Relaxed surfaces of CuFe2O4 (P4122)

Miller indices refer to the conventional cell with roughly a = 5.8 Å, c = 8.7 Å. A slab's termination, or an adsorbate's site, needn't be the most stable one. Unless it was free, the lattice is the bulk crystal's, which may come from another functional.

A (001) slab (8 Cu, 16 Fe and 32 O atoms, net moment 8 μB), relaxed in r2SCAN with the first 26 atoms held:
56
Lattice="8.1611 0 0 0 8.1611 0 0 0 22.9065" pbc="T T F"
O 3.024 0.959 9.037
O 7.207 1.104 9.015
O 7.104 5.039 9.037
O 3.127 5.185 9.015
Cu 1.016 1.016 9.108
Fe 7.112 3.031 9.108
Cu 5.096 5.096 9.108
Fe 3.031 7.112 9.108
O 0.959 3.024 9.178
O 5.185 3.127 9.2
O 5.039 7.104 9.178
O 1.104 7.207 9.2
Fe 4.081 2.033 10.203
Fe 0 6.114 10.203
O 7.202 3.024 11.228
O 2.976 3.127 11.207
O 3.122 7.104 11.228
O 7.057 7.207 11.207
Cu 7.145 1.016 11.299
Fe 1.049 3.031 11.299
Cu 3.065 5.096 11.299
Fe 5.13 7.112 11.299
O 5.138 0.959 11.37
O 0.954 1.104 11.392
O 1.057 5.039 11.37
O 5.034 5.185 11.392
O 5.31 4.87 6.455
Fe 3.694 5.577 6.73
O 1.338 0.911 6.817
Cu 5.209 2.979 6.819
O 3.194 2.956 6.885
O 1.023 5.206 6.897
O 7.224 7.022 6.935
Cu 0.995 7.187 6.884
Fe 3.087 1.091 7.013
O 4.963 1.057 6.95
Fe 7.233 5.102 7.028
O 2.983 7.258 6.999
O 7.085 3.206 7.114
Fe 1.992 3.986 7.934
Fe 6.153 8.153 7.947
Fe 6.091 4.068 12.454
Fe 2.077 8.069 12.465
O 5.157 7.279 13.287
Fe 5.005 1.014 13.382
O 1.097 3.212 13.413
Fe 0.993 5.162 13.396
O 3.045 1.122 13.512
O 5.021 2.946 13.465
Cu 3.091 3.107 13.516
O 7.294 5.122 13.458
O 0.898 7.002 13.515
O 2.727 5.017 13.581
Cu 7.04 7.056 13.586
Fe 0.36 1.545 13.724
O 6.928 0.789 13.964

A (001) slab with OH added as an adsorbate (8 Cu, 16 Fe, 1 H and 33 O atoms, net moment 5 μB), relaxed in r2SCAN with the first 15 atoms held:
58
Lattice="8.1611 0 0 0 8.1611 0 0 0 22.9065" pbc="T T F"
O 5.31 4.87 6.449
Fe 3.694 5.577 6.724
O 1.338 0.911 6.81
Cu 5.209 2.979 6.813
O 4.963 1.057 6.944
O 3.194 2.956 6.879
O 1.023 5.206 6.89
O 7.224 7.022 6.928
Cu 0.995 7.187 6.877
Fe 3.087 1.091 7.006
Fe 7.233 5.102 7.021
O 2.983 7.258 6.993
O 7.085 3.206 7.107
Fe 1.992 3.986 7.927
Fe 6.153 8.153 7.94
O 3.248 5.206 8.717
Cu 1.025 0.998 8.996
O 7.245 1.059 9.027
Fe 7.097 2.999 9.033
O 3.021 0.985 9.093
O 7.163 5.066 9.084
O 5.075 7.088 9.149
O 0.983 2.978 9.194
Cu 5.175 5.116 9.217
O 5.201 3.168 9.255
Fe 3.075 7.149 9.25
O 1.159 7.217 9.26
Fe 4.111 2.059 10.222
Fe 0.039 6.148 10.252
Cu 7.174 0.993 11.242
Fe 1.101 3.048 11.159
O 2.996 3.134 11.207
O 7.265 2.967 11.294
O 1.132 5.031 11.333
O 3.163 7.088 11.252
O 7.129 7.228 11.275
O 5.172 0.994 11.351
Cu 3.131 5.095 11.433
O 5.078 5.153 11.426
Fe 5.204 7.094 11.465
O 0.938 1.136 11.821
Fe 6.171 4.043 12.472
Fe 2.207 8.036 12.632
O 5.186 7.346 13.332
Fe 5.084 1.098 13.399
Fe 1.056 5.142 13.439
O 5.046 2.984 13.484
O 7.372 5.076 13.459
O 3.189 1.136 13.593
Cu 3.12 3.109 13.605
O 1.171 3.25 13.616
O 2.817 5.004 13.567
O 1.036 6.947 13.566
Fe 0.33 1.618 13.67
Cu 7.011 6.981 13.929
O 6.894 0.908 13.976
O 7.027 6.776 15.75
H 6.675 5.905 15.971

A (001) slab with OH added as an adsorbate (8 Cu, 16 Fe, 1 H and 33 O atoms, net moment 9 μB), relaxed in r2SCAN with the first 15 atoms held:
58
Lattice="8.1611 0 0 0 8.1611 0 0 0 22.9065" pbc="T T F"
O 5.31 4.87 6.449
Fe 3.694 5.577 6.724
O 1.338 0.911 6.81
Cu 5.209 2.979 6.813
O 4.963 1.057 6.944
O 3.194 2.956 6.879
O 1.023 5.206 6.89
O 7.224 7.022 6.928
Cu 0.995 7.187 6.877
Fe 3.087 1.091 7.006
Fe 7.233 5.102 7.021
O 2.983 7.258 6.993
O 7.085 3.206 7.107
Fe 1.992 3.986 7.927
Fe 6.153 8.153 7.94
O 3.247 5.207 8.716
Cu 1.029 0.992 8.995
O 7.246 1.055 9.029
Fe 7.096 2.997 9.027
O 3.024 0.981 9.098
O 7.163 5.064 9.088
O 0.982 2.974 9.181
Cu 5.174 5.108 9.215
O 5.076 7.085 9.153
O 5.204 3.157 9.261
Fe 3.073 7.148 9.275
O 1.155 7.213 9.266
Fe 4.118 2.048 10.236
Fe 0.038 6.144 10.259
Fe 1.115 3.056 11.133
Cu 7.17 0.993 11.228
O 3.005 3.134 11.21
O 7.274 2.962 11.306
O 1.139 5.027 11.32
O 3.155 7.103 11.282
O 7.134 7.223 11.301
O 5.178 0.974 11.365
Cu 3.13 5.103 11.439
O 5.072 5.142 11.403
Fe 5.203 7.078 11.455
O 0.946 1.156 11.776
Fe 6.16 4.043 12.466
Fe 2.161 8.082 12.663
Fe 5.096 1.053 13.417
Fe 1.074 5.133 13.445
O 7.355 5.104 13.403
O 5.22 7.248 13.359
O 5.08 2.968 13.489
O 0.978 6.939 13.547
O 3.199 1.124 13.598
Fe 0.249 1.714 13.589
Cu 3.149 3.104 13.618
O 2.836 5.021 13.562
O 1.192 3.272 13.657
Cu 7.092 7.017 13.789
O 6.94 0.809 13.982
O 7.079 6.713 15.644
H 6.479 5.976 15.817

A (001) slab with O added as an adsorbate (8 Cu, 16 Fe and 33 O atoms, net moment 8 μB), relaxed in r2SCAN with the first 15 atoms held:
57
Lattice="8.1611 0 0 0 8.1611 0 0 0 22.9065" pbc="T T F"
O 5.31 4.87 6.449
Fe 3.694 5.577 6.724
O 1.338 0.911 6.81
Cu 5.209 2.979 6.813
O 4.963 1.057 6.944
O 3.194 2.956 6.879
O 1.023 5.206 6.89
O 7.224 7.022 6.928
Cu 0.995 7.187 6.877
Fe 3.087 1.091 7.006
Fe 7.233 5.102 7.021
O 2.983 7.258 6.993
O 7.085 3.206 7.107
Fe 1.992 3.986 7.927
Fe 6.153 8.153 7.94
O 3.248 5.209 8.715
Cu 1.026 0.993 8.992
O 7.245 1.055 9.03
Fe 7.097 2.996 9.029
O 3.023 0.98 9.097
O 7.163 5.066 9.09
O 0.981 2.975 9.181
Cu 5.175 5.108 9.215
O 5.079 7.086 9.162
O 5.203 3.158 9.255
Fe 3.068 7.147 9.273
O 1.151 7.214 9.268
Fe 4.118 2.05 10.231
Fe 0.037 6.146 10.266
Fe 1.114 3.055 11.136
Cu 7.169 0.998 11.238
O 3.005 3.134 11.206
O 7.27 2.967 11.303
O 1.141 5.027 11.316
O 3.152 7.104 11.276
O 7.14 7.222 11.328
O 5.181 0.978 11.355
Cu 3.132 5.101 11.438
O 5.073 5.143 11.404
Fe 5.2 7.081 11.435
O 0.939 1.155 11.779
Fe 6.16 4.047 12.474
Fe 2.16 8.081 12.655
O 5.21 7.256 13.337
Fe 5.087 1.052 13.413
Fe 1.079 5.129 13.442
O 7.365 5.1 13.407
O 5.08 2.962 13.481
O 0.986 6.934 13.533
O 3.194 1.125 13.593
Fe 0.243 1.712 13.601
Cu 3.15 3.101 13.62
O 1.191 3.268 13.641
O 2.839 5.017 13.556
Cu 7.085 7.018 13.767
O 6.934 0.802 14.004
O 7.071 6.728 15.586

A (001) slab with O added as an adsorbate (8 Cu, 16 Fe and 33 O atoms, net moment 7.9 μB), relaxed in r2SCAN with the first 15 atoms held:
57
Lattice="8.1611 0 0 0 8.1611 0 0 0 22.9065" pbc="T T F"
O 5.31 4.87 6.449
Fe 3.694 5.577 6.724
O 1.338 0.911 6.81
Cu 5.209 2.979 6.813
O 4.963 1.057 6.944
O 3.194 2.956 6.879
O 1.023 5.206 6.89
O 7.224 7.022 6.928
Cu 0.995 7.187 6.877
Fe 3.087 1.091 7.006
Fe 7.233 5.102 7.021
O 2.983 7.258 6.993
O 7.085 3.206 7.107
Fe 1.992 3.986 7.927
Fe 6.153 8.153 7.94
O 3.241 5.207 8.729
Cu 1.031 1.003 8.99
O 7.248 1.065 9.019
Fe 7.101 2.997 9.026
O 3.027 0.992 9.108
O 7.158 5.056 9.074
O 5.064 7.087 9.143
O 0.986 2.986 9.203
Cu 5.174 5.109 9.203
O 1.165 7.216 9.236
O 5.209 3.158 9.272
Fe 3.073 7.163 9.284
Fe 0.044 6.144 10.214
Fe 4.115 2.059 10.252
Cu 7.163 0.991 11.22
Fe 1.113 3.009 11.17
O 3.011 3.155 11.243
O 7.11 7.225 11.182
O 3.136 7.086 11.307
O 5.181 0.981 11.366
O 7.277 2.965 11.355
O 1.121 5.037 11.351
Cu 3.104 5.105 11.353
O 5.039 5.14 11.403
Fe 5.192 7.081 11.436
O 0.935 1.123 11.77
Fe 6.108 4.043 12.487
Fe 2.122 8.088 12.741
Fe 0.915 5.122 13.345
O 5.277 7.255 13.326
Fe 5.15 1.018 13.432
O 5.115 2.93 13.544
O 7.227 5.124 13.466
O 3.253 1.072 13.635
Fe 0.225 1.747 13.599
O 1.274 3.245 13.601
O 0.963 6.965 13.642
Cu 3.209 3.022 13.695
Cu 7.141 7.068 13.695
O 2.979 4.988 13.784
O 6.973 0.788 14.124
O 3.609 5.831 14.57

A (001) slab with O added as an adsorbate (8 Cu, 16 Fe and 33 O atoms, net moment 8 μB), relaxed in r2SCAN with the first 15 atoms held:
57
Lattice="8.1611 0 0 0 8.1611 0 0 0 22.9065" pbc="T T F"
O 5.31 4.87 6.449
Fe 3.694 5.577 6.724
O 1.338 0.911 6.81
Cu 5.209 2.979 6.813
O 4.963 1.057 6.944
O 3.194 2.956 6.879
O 1.023 5.206 6.89
O 7.224 7.022 6.928
Cu 0.995 7.187 6.877
Fe 3.087 1.091 7.006
Fe 7.233 5.102 7.021
O 2.983 7.258 6.993
O 7.085 3.206 7.107
Fe 1.992 3.986 7.927
Fe 6.153 8.153 7.94
O 3.248 5.201 8.713
Cu 1.028 1.005 9.002
O 7.244 1.064 9.025
Fe 7.095 3.002 9.028
O 3.027 0.991 9.102
O 7.159 5.063 9.085
O 5.076 7.082 9.126
O 0.981 2.982 9.202
Cu 5.173 5.111 9.219
Fe 3.085 7.146 9.223
O 5.194 3.163 9.271
O 1.169 7.224 9.264
Fe 4.101 2.066 10.248
Fe 0.05 6.143 10.253
Cu 7.161 1 11.225
Fe 1.073 3.107 11.178
O 2.972 3.125 11.245
O 3.205 7.08 11.219
O 7.108 7.252 11.187
O 7.236 2.96 11.282
O 1.118 5.031 11.329
O 5.163 0.991 11.386
O 5.025 5.149 11.428
Cu 3.086 5.098 11.482
Fe 5.242 7.075 11.466
O 0.914 1.176 11.85
Fe 6.11 4.003 12.432
Fe 2.298 8.1 12.505
O 7.236 5.119 13.331
O 1.174 7.038 13.384
O 5.186 7.338 13.369
Fe 5.115 1.081 13.451
O 5.008 2.959 13.504
O 3.19 1.156 13.608
Cu 3.045 3.107 13.645
Fe 0.32 1.564 13.698
O 1.051 3.253 13.689
O 2.732 4.975 13.676
Fe 0.962 5.233 13.656
O 6.906 0.85 14.134
Cu 6.841 6.835 14.171
O 0.095 6.279 15.217

A (001) slab with O added as an adsorbate (8 Cu, 16 Fe and 33 O atoms, net moment 4 μB), relaxed in r2SCAN with the first 15 atoms held:
57
Lattice="8.1611 0 0 0 8.1611 0 0 0 22.9065" pbc="T T F"
O 5.31 4.87 6.449
Fe 3.694 5.577 6.724
O 1.338 0.911 6.81
Cu 5.209 2.979 6.813
O 4.963 1.057 6.944
O 3.194 2.956 6.879
O 1.023 5.206 6.89
O 7.224 7.022 6.928
Cu 0.995 7.187 6.877
Fe 3.087 1.091 7.006
Fe 7.233 5.102 7.021
O 2.983 7.258 6.993
O 7.085 3.206 7.107
Fe 1.992 3.986 7.927
Fe 6.153 8.153 7.94
O 3.247 5.203 8.718
Cu 1.028 1.009 8.998
O 7.245 1.065 9.024
Fe 7.097 3 9.03
O 3.025 0.991 9.097
O 7.158 5.063 9.076
O 5.071 7.084 9.123
O 0.978 2.986 9.208
Cu 5.173 5.115 9.215
Fe 3.088 7.152 9.239
O 5.2 3.166 9.267
O 1.173 7.226 9.252
Fe 4.109 2.06 10.235
Fe 0.042 6.152 10.225
Cu 7.167 0.995 11.245
Fe 1.078 3.06 11.19
O 2.972 3.134 11.201
O 3.192 7.084 11.241
O 7.116 7.242 11.182
O 7.25 2.974 11.301
O 1.113 5.047 11.34
O 5.169 0.994 11.375
Cu 3.118 5.095 11.435
O 5.064 5.163 11.429
Fe 5.249 7.094 11.487
O 0.913 1.119 11.869
Fe 6.146 4.044 12.467
Fe 2.259 8.015 12.599
Fe 5.098 1.13 13.427
Fe 0.991 5.215 13.436
O 5.189 7.347 13.361
O 4.962 3.026 13.454
O 7.302 5.139 13.466
O 3.158 1.148 13.601
Cu 3.045 3.114 13.59
O 1.084 3.259 13.567
O 2.754 4.992 13.572
O 1.114 6.98 13.57
Fe 0.32 1.588 13.701
O 6.841 1.143 14.076
Cu 6.535 6.653 14.454
O 7.281 6.692 16.002

A (001) slab with O2H added as an adsorbate (8 Cu, 16 Fe, 1 H and 34 O atoms, net moment 7 μB), relaxed in r2SCAN with the first 15 atoms held:
59
Lattice="8.1611 0 0 0 8.1611 0 0 0 22.9065" pbc="T T F"
O 5.31 4.87 6.449
Fe 3.694 5.577 6.724
O 1.338 0.911 6.81
Cu 5.209 2.979 6.813
O 4.963 1.057 6.944
O 3.194 2.956 6.879
O 1.023 5.206 6.89
O 7.224 7.022 6.928
Cu 0.995 7.187 6.877
Fe 3.087 1.091 7.006
Fe 7.233 5.102 7.021
O 2.983 7.258 6.993
O 7.085 3.206 7.107
Fe 1.992 3.986 7.927
Fe 6.153 8.153 7.94
O 3.247 5.205 8.72
Cu 1.033 1 8.995
O 7.248 1.065 9.024
Fe 7.098 3.002 9.022
O 3.028 0.987 9.102
O 7.161 5.057 9.078
O 5.067 7.085 9.139
O 0.981 2.982 9.195
Cu 5.172 5.111 9.222
O 1.169 7.218 9.247
O 5.207 3.161 9.272
Fe 3.081 7.151 9.281
Fe 4.118 2.053 10.242
Fe 0.05 6.141 10.227
Cu 7.16 0.993 11.204
Fe 1.112 3.057 11.153
O 3.002 3.133 11.22
O 7.117 7.235 11.181
O 1.135 5.037 11.33
O 3.156 7.11 11.296
O 5.182 0.983 11.373
O 7.274 2.961 11.352
O 5.077 5.145 11.428
Cu 3.132 5.107 11.452
Fe 5.213 7.078 11.473
O 0.918 1.14 11.795
Fe 6.167 4.064 12.514
Fe 2.144 8.079 12.672
Fe 5.099 1.05 13.42
Fe 1.069 5.131 13.441
O 5.265 7.287 13.357
O 5.082 2.962 13.505
O 7.362 5.124 13.474
O 3.204 1.117 13.595
Fe 0.14 1.755 13.563
Cu 3.138 3.088 13.613
O 1.171 3.263 13.622
O 2.83 5.002 13.571
O 0.982 6.939 13.599
Cu 7.12 7.031 13.835
O 6.929 0.811 14.26
H 6.941 0.437 15.832
O 7.22 6.808 16.118
O 7.031 8.003 16.649

A (001) slab with OH added as an adsorbate (8 Cu, 16 Fe, 1 H and 33 O atoms, net moment 7 μB), relaxed in r2SCAN with the first 15 atoms held:
58
Lattice="8.1611 0 0 0 8.1611 0 0 0 22.9065" pbc="T T F"
O 5.31 4.87 6.449
Fe 3.694 5.577 6.724
O 1.338 0.911 6.81
Cu 5.209 2.979 6.813
O 4.963 1.057 6.944
O 3.194 2.956 6.879
O 1.023 5.206 6.89
O 7.224 7.022 6.928
Cu 0.995 7.187 6.877
Fe 3.087 1.091 7.006
Fe 7.233 5.102 7.021
O 2.983 7.258 6.993
O 7.085 3.206 7.107
Fe 1.992 3.986 7.927
Fe 6.153 8.153 7.94
O 3.245 5.21 8.717
Cu 1.026 1.021 8.999
O 7.244 1.066 9.018
Fe 7.111 2.999 9.04
O 3.024 0.992 9.092
O 7.159 5.069 9.069
O 5.072 7.088 9.148
O 0.986 2.989 9.222
O 5.201 3.173 9.237
Cu 5.174 5.111 9.204
O 1.167 7.234 9.239
Fe 3.074 7.157 9.227
Fe 4.112 2.075 10.213
Fe 0.05 6.148 10.206
Fe 1.081 3.029 11.245
O 2.993 3.145 11.204
O 3.174 7.091 11.246
O 7.136 7.248 11.193
O 5.182 0.999 11.327
Cu 7.196 1.024 11.279
O 7.245 3 11.275
O 1.136 5.064 11.316
Cu 3.13 5.098 11.404
O 5.076 5.157 11.413
Fe 5.224 7.097 11.405
O 0.924 1.126 11.893
Fe 6.171 4.065 12.474
Fe 2.187 8.04 12.566
O 5.254 7.316 13.319
Fe 5.1 1.088 13.354
O 1.094 3.285 13.414
Fe 1.036 5.16 13.395
O 7.345 5.177 13.444
O 3.183 1.126 13.51
O 5.056 2.996 13.48
Cu 3.112 3.108 13.549
O 2.776 5.022 13.578
O 0.97 6.986 13.577
Cu 7.141 7.125 13.598
O 6.975 0.894 13.9
Fe 0.458 1.634 14.075
O 1.111 1.504 15.753
H 0.696 0.915 16.39

A (001) slab with O added as an adsorbate (8 Cu, 16 Fe and 33 O atoms, net moment 8 μB), relaxed in r2SCAN with the first 15 atoms held:
57
Lattice="8.1611 0 0 0 8.1611 0 0 0 22.9065" pbc="T T F"
O 5.31 4.87 6.449
Fe 3.694 5.577 6.724
O 1.338 0.911 6.81
Cu 5.209 2.979 6.813
O 4.963 1.057 6.944
O 3.194 2.956 6.879
O 1.023 5.206 6.89
O 7.224 7.022 6.928
Cu 0.995 7.187 6.877
Fe 3.087 1.091 7.006
Fe 7.233 5.102 7.021
O 2.983 7.258 6.993
O 7.085 3.206 7.107
Fe 1.992 3.986 7.927
Fe 6.153 8.153 7.94
O 3.245 5.21 8.718
Cu 1.025 1.02 8.998
O 7.244 1.065 9.019
Fe 7.11 2.999 9.038
O 3.022 0.992 9.093
O 7.158 5.068 9.069
O 5.07 7.088 9.147
O 0.986 2.987 9.22
O 5.203 3.171 9.24
Cu 5.174 5.112 9.207
O 1.167 7.236 9.241
Fe 3.076 7.157 9.236
Fe 4.116 2.069 10.214
Fe 0.049 6.148 10.206
Fe 1.088 3.041 11.232
O 3 3.144 11.197
O 7.13 7.244 11.187
O 5.171 0.99 11.338
Cu 7.182 1.022 11.275
O 7.246 3.001 11.278
O 1.143 5.069 11.312
O 3.167 7.103 11.26
Cu 3.132 5.102 11.407
O 5.077 5.156 11.419
Fe 5.222 7.096 11.42
O 0.896 1.144 11.937
Fe 6.176 4.063 12.477
Fe 2.179 8.05 12.588
O 5.26 7.304 13.333
Fe 5.091 1.069 13.38
O 1.164 3.286 13.378
Fe 1.064 5.159 13.405
O 7.37 5.152 13.447
O 3.188 1.121 13.542
O 5.082 2.973 13.486
Cu 3.143 3.111 13.559
O 2.807 5.032 13.572
O 0.982 6.97 13.578
Cu 7.155 7.087 13.614
O 7.001 0.836 13.828
Fe 0.377 1.714 13.961
O 0.559 1.863 15.545

A (001) slab with O2H added as an adsorbate (8 Cu, 16 Fe, 1 H and 34 O atoms, net moment 9 μB), relaxed in r2SCAN with the first 15 atoms held:
59
Lattice="8.1611 0 0 0 8.1611 0 0 0 22.9065" pbc="T T F"
O 5.31 4.87 6.449
Fe 3.694 5.577 6.724
O 1.338 0.911 6.81
Cu 5.209 2.979 6.813
O 4.963 1.057 6.944
O 3.194 2.956 6.879
O 1.023 5.206 6.89
O 7.224 7.022 6.928
Cu 0.995 7.187 6.877
Fe 3.087 1.091 7.006
Fe 7.233 5.102 7.021
O 2.983 7.258 6.993
O 7.085 3.206 7.107
Fe 1.992 3.986 7.927
Fe 6.153 8.153 7.94
O 3.245 5.212 8.719
Cu 1.029 1.016 8.989
O 7.248 1.063 9.024
Fe 7.11 3.004 9.038
O 3.023 0.986 9.094
O 7.161 5.068 9.071
O 0.991 2.981 9.21
O 5.206 3.167 9.236
Cu 5.173 5.111 9.207
O 5.068 7.088 9.152
O 1.168 7.236 9.244
Fe 3.076 7.153 9.27
Fe 4.126 2.057 10.21
Fe 0.054 6.146 10.21
Cu 7.176 1.012 11.233
Fe 1.107 3.056 11.209
O 3.011 3.135 11.182
O 7.137 7.24 11.194
O 5.183 0.98 11.337
O 7.259 2.989 11.26
O 1.152 5.063 11.31
O 3.15 7.116 11.295
Cu 3.138 5.106 11.424
O 5.083 5.142 11.414
Fe 5.216 7.078 11.432
O 0.836 1.153 12.005
Fe 6.192 4.055 12.474
Fe 2.156 8.072 12.677
O 5.303 7.256 13.332
Fe 5.136 1.038 13.365
O 1.238 3.246 13.358
Fe 1.105 5.126 13.408
O 7.403 5.108 13.438
O 5.133 2.949 13.486
O 3.247 1.108 13.551
Cu 3.197 3.079 13.555
O 2.857 4.991 13.574
O 1.011 6.917 13.624
Cu 7.19 7.027 13.633
Fe 0.257 1.786 13.82
O 7.03 0.733 14.031
O 0.375 2.218 15.541
H 7.229 0.98 16.064
O 7.55 1.81 16.46

A (001) slab with O2H added as an adsorbate (8 Cu, 16 Fe, 1 H and 34 O atoms, net moment 7 μB), relaxed in r2SCAN with the first 15 atoms held:
59
Lattice="8.1611 0 0 0 8.1611 0 0 0 22.9065" pbc="T T F"
O 5.31 4.87 6.449
Fe 3.694 5.577 6.724
O 1.338 0.911 6.81
Cu 5.209 2.979 6.813
O 4.963 1.057 6.944
O 3.194 2.956 6.879
O 1.023 5.206 6.89
O 7.224 7.022 6.928
Cu 0.995 7.187 6.877
Fe 3.087 1.091 7.006
Fe 7.233 5.102 7.021
O 2.983 7.258 6.993
O 7.085 3.206 7.107
Fe 1.992 3.986 7.927
Fe 6.153 8.153 7.94
O 3.245 5.209 8.717
Cu 1.027 1.021 8.999
O 7.245 1.065 9.02
Fe 7.108 3 9.039
O 3.024 0.992 9.094
O 7.157 5.069 9.07
O 5.072 7.086 9.146
O 0.986 2.99 9.221
O 5.2 3.171 9.24
Cu 5.173 5.111 9.206
O 1.168 7.235 9.238
Fe 3.076 7.155 9.229
Fe 4.11 2.074 10.218
Fe 0.048 6.15 10.204
Fe 1.083 3.039 11.237
O 2.993 3.141 11.211
O 3.175 7.087 11.247
O 7.134 7.248 11.191
O 5.183 0.997 11.331
Cu 7.193 1.022 11.269
O 7.241 2.997 11.277
O 1.136 5.07 11.31
Cu 3.13 5.093 11.418
O 5.076 5.152 11.418
Fe 5.224 7.092 11.413
O 0.917 1.127 11.903
Fe 6.168 4.06 12.481
Fe 2.187 8.03 12.569
O 5.251 7.312 13.323
Fe 5.102 1.086 13.353
O 1.076 3.3 13.379
Fe 1.033 5.162 13.396
O 7.339 5.182 13.446
O 3.187 1.106 13.521
O 5.061 2.99 13.496
Cu 3.107 3.104 13.617
O 2.774 5.021 13.586
O 0.97 6.988 13.581
Cu 7.136 7.118 13.62
O 6.97 0.873 13.949
Fe 0.44 1.647 14.001
O 1.08 1.611 15.735
O 2.203 2.498 15.905
H 2.777 1.949 16.457

A (001) slab (8 Cu, 16 Fe and 32 O atoms, net moment 8 μB), relaxed in r2SCAN with the first 15 atoms held:
56
Lattice="8.1611 0 0 0 8.1611 0 0 0 22.9065" pbc="T T F"
O 5.31 4.87 6.449
Fe 3.694 5.577 6.724
O 1.338 0.911 6.81
Cu 5.209 2.979 6.813
O 4.963 1.057 6.944
O 3.194 2.956 6.879
O 1.023 5.206 6.89
O 7.224 7.022 6.928
Cu 0.995 7.187 6.877
Fe 3.087 1.091 7.006
Fe 7.233 5.102 7.021
O 2.983 7.258 6.993
O 7.085 3.206 7.107
Fe 1.992 3.986 7.927
Fe 6.153 8.153 7.94
O 3.246 5.205 8.719
Cu 1.032 0.999 8.996
O 7.248 1.065 9.024
Fe 7.097 3.001 9.022
O 3.027 0.988 9.103
O 7.162 5.058 9.079
O 5.066 7.084 9.142
O 0.981 2.982 9.194
Cu 5.171 5.11 9.224
O 1.166 7.216 9.247
O 5.207 3.16 9.274
Fe 3.078 7.151 9.28
Fe 4.115 2.055 10.246
Fe 0.049 6.14 10.23
Fe 1.112 3.057 11.148
Cu 7.165 1 11.21
O 3.001 3.139 11.224
O 7.118 7.235 11.194
O 1.131 5.038 11.336
O 3.15 7.108 11.294
O 5.181 0.983 11.374
O 7.278 2.968 11.355
O 5.078 5.144 11.423
Cu 3.132 5.108 11.454
Fe 5.201 7.082 11.462
O 0.933 1.147 11.794
Fe 6.169 4.067 12.515
Fe 2.153 8.084 12.687
Fe 5.116 1.047 13.428
Fe 1.073 5.126 13.447
O 5.252 7.264 13.355
O 5.088 2.964 13.511
O 7.362 5.134 13.481
O 3.213 1.12 13.609
Fe 0.191 1.737 13.579
Cu 3.149 3.094 13.624
O 2.836 5.014 13.575
O 0.97 6.946 13.613
O 1.186 3.266 13.66
Cu 7.138 7.063 13.689
O 6.945 0.786 14.116
